Relaxed structures: Fm-3m TiN(100) on Pa-3 PdSb2(100)

9 cells of TiN(100) on 2 of PdSb2(100), with [01-1] along [011]; the film is strained by +2.3% and +2.3% in the plane and −0.7% along its normal. The learned potential PET-MAD placed the film on the substrate, for up to three pairs of terminations. DFT then relaxed up to 6 Å on each side of the interface, with the rest of the substrate held and the rest of the film rigid, and the same atoms of each slab alone.

The interface (54 N, 16 Pd, 32 Sb and 54 Ti atoms), relaxed in r2SCAN+rVV10:
156
Lattice="6.4948 6.4948 0 -6.4948 6.4948 0 0 0 38.4" pbc="T T F"
Sb -0.944 1.539 7.103
Sb -2.31 4.782 7.099
Sb 4.185 4.782 7.099
Sb -0.944 8.034 7.103
Pd -0.047 3.813 8.071
Pd -3.206 7.057 8.065
Pd 3.288 7.057 8.065
Pd -0.047 10.308 8.071
Sb 2.402 2.985 8.472
Sb -5.655 6.236 8.471
Sb 0.84 6.236 8.471
Sb 2.403 9.48 8.472
Sb -0.89 2.385 10.177
Sb -2.357 5.631 10.172
Sb 4.138 5.631 10.172
Sb -0.89 8.88 10.177
Pd 3.223 3.265 11.016
Pd -6.47 6.514 11.018
Pd 0.025 6.514 11.018
Pd 3.223 9.76 11.016
Sb 0.821 4.068 11.812
Sb -4.068 7.316 11.812
Sb 2.427 7.316 11.812
Sb 0.821 10.563 11.812
Sb -2.428 4.03 13.425
Sb -0.803 7.29 13.44
Sb 5.675 7.283 13.44
Sb -2.43 10.539 13.448
Pd -0.015 3.222 14.224
Pd -3.224 6.46 14.211
Pd 3.262 6.475 14.248
Pd -0.008 9.716 14.234
Sb 0.834 5.627 15.02
Sb -4.081 8.859 14.997
Sb 2.413 8.87 15.01
Sb 0.847 12.109 15.003
Sb -0.834 2.606 16.725
Sb -2.413 5.818 16.698
Sb 4.064 5.892 16.803
Sb -0.77 9.091 16.77
Pd 0.014 0.233 17.305
Pd 3.275 3.443 17.274
Pd -3.237 3.434 17.36
Pd 0.002 6.639 17.355
Sb 0.908 4.292 18.119
Sb -4.094 7.607 18.079
Sb 2.253 7.67 18.131
Sb 1.003 10.959 18.076
Ti -3.128 3.248 20.849
N -1.008 3.223 20.802
Ti -5.368 5.395 20.842
N -3.14 5.388 20.795
Ti -3.146 7.559 20.835
N -1 7.563 20.774
N -3.143 9.739 20.825
N 1.159 9.682 20.849
N -1.012 11.886 20.817
Ti -0.983 1.073 20.899
Ti 1.158 3.248 20.856
Ti -0.997 5.402 20.861
N 1.197 5.438 20.886
Ti 3.37 5.38 20.91
Ti 1.141 7.547 20.852
N 3.411 7.546 20.858
N -5.374 7.565 20.851
Ti -1.012 9.707 20.896
N -3.15 3.236 22.85
N -0.99 1.068 22.872
Ti -0.988 3.242 22.91
N 1.166 3.233 22.87
N -5.323 5.392 22.864
Ti -3.188 5.399 22.898
N -1 5.396 22.851
Ti 1.178 5.392 22.913
N 3.348 5.391 22.871
Ti -0.991 7.548 22.919
Ti -5.292 7.56 22.91
N -3.155 7.554 22.863
N 1.167 7.559 22.875
Ti 3.303 7.574 22.907
Ti -3.182 9.704 22.921
N -0.998 9.717 22.862
Ti 1.187 9.731 22.9
Ti -0.967 11.885 22.923
Ti -0.995 1.063 24.979
Ti -3.158 3.223 24.965
N -0.994 3.231 24.997
Ti 1.171 3.226 24.973
Ti -5.329 5.397 24.969
N -3.158 5.391 24.992
Ti -0.992 5.397 24.969
N 1.172 5.395 25.002
Ti 3.345 5.396 24.972
N -5.325 7.56 24.998
Ti -3.153 7.561 24.971
N -0.994 7.559 24.998
Ti 1.169 7.56 24.979
N 3.341 7.559 24.996
N -3.159 9.725 25
Ti -0.993 9.72 24.97
N 1.174 9.721 24.994
N -0.993 11.887 25.001
N -0.991 1.063 27.049
N -3.156 3.228 27.049
N 1.174 3.228 27.049
N -5.321 5.393 27.049
N -0.991 5.393 27.049
N 3.339 5.393 27.049
N -3.156 7.558 27.049
N 1.174 7.558 27.049
N -0.991 9.723 27.049
Ti -0.994 3.229 27.074
Ti -3.159 5.394 27.074
Ti 1.171 5.394 27.074
Ti -5.324 7.559 27.074
Ti -0.994 7.559 27.074
Ti 3.336 7.559 27.074
Ti -3.159 9.724 27.074
Ti 1.171 9.724 27.074
Ti -0.994 11.889 27.074
Ti -0.992 1.062 29.142
Ti -3.157 3.227 29.142
Ti 1.173 3.227 29.142
Ti -5.322 5.392 29.142
Ti -0.992 5.392 29.142
Ti 3.338 5.392 29.142
Ti -3.157 7.557 29.142
Ti 1.173 7.557 29.142
Ti -0.992 9.722 29.142
N -0.991 3.227 29.161
N -3.156 5.391 29.161
N 1.174 5.391 29.161
N -5.321 7.556 29.161
N -0.991 7.556 29.161
N 3.339 7.556 29.161
N -3.156 9.721 29.161
N 1.174 9.721 29.161
N -0.991 11.886 29.161
Ti -0.99 3.226 31.12
Ti -3.155 5.391 31.12
Ti 1.175 5.391 31.12
Ti -5.32 7.556 31.12
Ti -0.99 7.556 31.12
Ti 3.34 7.556 31.12
Ti -3.155 9.72 31.12
Ti 1.175 9.72 31.12
Ti -0.99 11.886 31.12
N -0.989 1.064 31.28
N -3.154 3.228 31.28
N 1.175 3.228 31.28
N -5.319 5.393 31.28
N -0.989 5.393 31.28
N 3.341 5.393 31.28
N -3.154 7.558 31.28
N 1.176 7.558 31.28
N -0.989 9.723 31.28

The strained slab of Fm-3m TiN(100) alone (54 N and 54 Ti atoms), relaxed in r2SCAN+rVV10:
108
Lattice="6.4948 6.4948 0 -6.4948 6.4948 0 0 0 24" pbc="T T F"
N -0.993 3.226 6.762
N -3.158 5.391 6.762
N 1.172 5.391 6.762
N -5.323 7.556 6.762
N -0.993 7.556 6.762
N 3.337 7.556 6.762
N -3.158 9.721 6.762
N 1.172 9.721 6.762
N -0.993 11.886 6.762
Ti -0.993 1.061 6.915
Ti -3.158 3.226 6.915
Ti 1.172 3.226 6.915
Ti -5.323 5.391 6.915
Ti -0.993 5.391 6.915
Ti 3.337 5.391 6.915
Ti -3.157 7.556 6.915
Ti 1.172 7.556 6.915
Ti -0.993 9.721 6.915
N -0.993 1.061 8.861
N -3.158 3.226 8.861
Ti -0.993 3.226 8.92
N 1.172 3.226 8.861
N -5.323 5.391 8.861
Ti -3.158 5.391 8.92
N -0.993 5.391 8.861
Ti 1.172 5.391 8.92
N 3.337 5.391 8.861
Ti -5.322 7.556 8.92
N -3.158 7.556 8.861
Ti -0.993 7.556 8.92
N 1.172 7.556 8.861
Ti 3.337 7.556 8.92
Ti -3.158 9.721 8.92
N -0.993 9.721 8.861
Ti 1.172 9.721 8.92
Ti -0.993 11.886 8.92
Ti -0.992 1.061 10.956
Ti -3.158 3.226 10.956
N -0.993 3.226 10.989
Ti 1.173 3.226 10.956
Ti -5.322 5.391 10.956
N -3.158 5.391 10.989
Ti -0.992 5.391 10.956
N 1.172 5.391 10.989
Ti 3.337 5.391 10.956
N -5.322 7.556 10.989
Ti -3.157 7.556 10.956
N -0.993 7.556 10.989
Ti 1.172 7.556 10.956
N 3.337 7.556 10.989
N -3.157 9.721 10.989
Ti -0.992 9.721 10.956
N 1.172 9.721 10.989
N -0.993 11.886 10.989
N -0.991 1.061 13.036
N -3.156 3.226 13.036
N 1.174 3.226 13.036
N -5.321 5.391 13.036
N -0.991 5.391 13.036
N 3.339 5.391 13.036
N -3.156 7.556 13.036
N 1.174 7.556 13.036
N -0.991 9.721 13.036
Ti -0.994 3.227 13.061
Ti -3.159 5.391 13.061
Ti 1.171 5.391 13.061
Ti -5.324 7.556 13.061
Ti -0.994 7.556 13.061
Ti 3.336 7.556 13.061
Ti -3.159 9.721 13.061
Ti 1.171 9.721 13.061
Ti -0.994 11.886 13.061
Ti -0.993 1.06 15.128
Ti -3.157 3.225 15.128
N -0.991 3.224 15.148
Ti 1.173 3.225 15.128
Ti -5.322 5.389 15.128
N -3.156 5.389 15.148
Ti -0.993 5.389 15.128
N 1.174 5.389 15.148
Ti 3.337 5.389 15.128
N -5.321 7.554 15.148
Ti -3.157 7.554 15.128
N -0.991 7.554 15.148
Ti 1.173 7.554 15.128
N 3.339 7.554 15.148
N -3.156 9.719 15.148
Ti -0.992 9.719 15.128
N 1.174 9.719 15.148
N -0.991 11.884 15.148
Ti -0.99 3.223 17.107
Ti -3.155 5.388 17.107
Ti 1.175 5.388 17.107
Ti -5.32 7.553 17.107
Ti -0.99 7.553 17.107
Ti 3.339 7.553 17.107
Ti -3.155 9.718 17.107
Ti 1.175 9.718 17.107
Ti -0.99 11.883 17.107
N -0.99 1.061 17.266
N -3.155 3.226 17.266
N 1.175 3.226 17.266
N -5.319 5.391 17.266
N -0.99 5.391 17.266
N 3.34 5.391 17.266
N -3.154 7.556 17.266
N 1.175 7.556 17.266
N -0.99 9.721 17.266
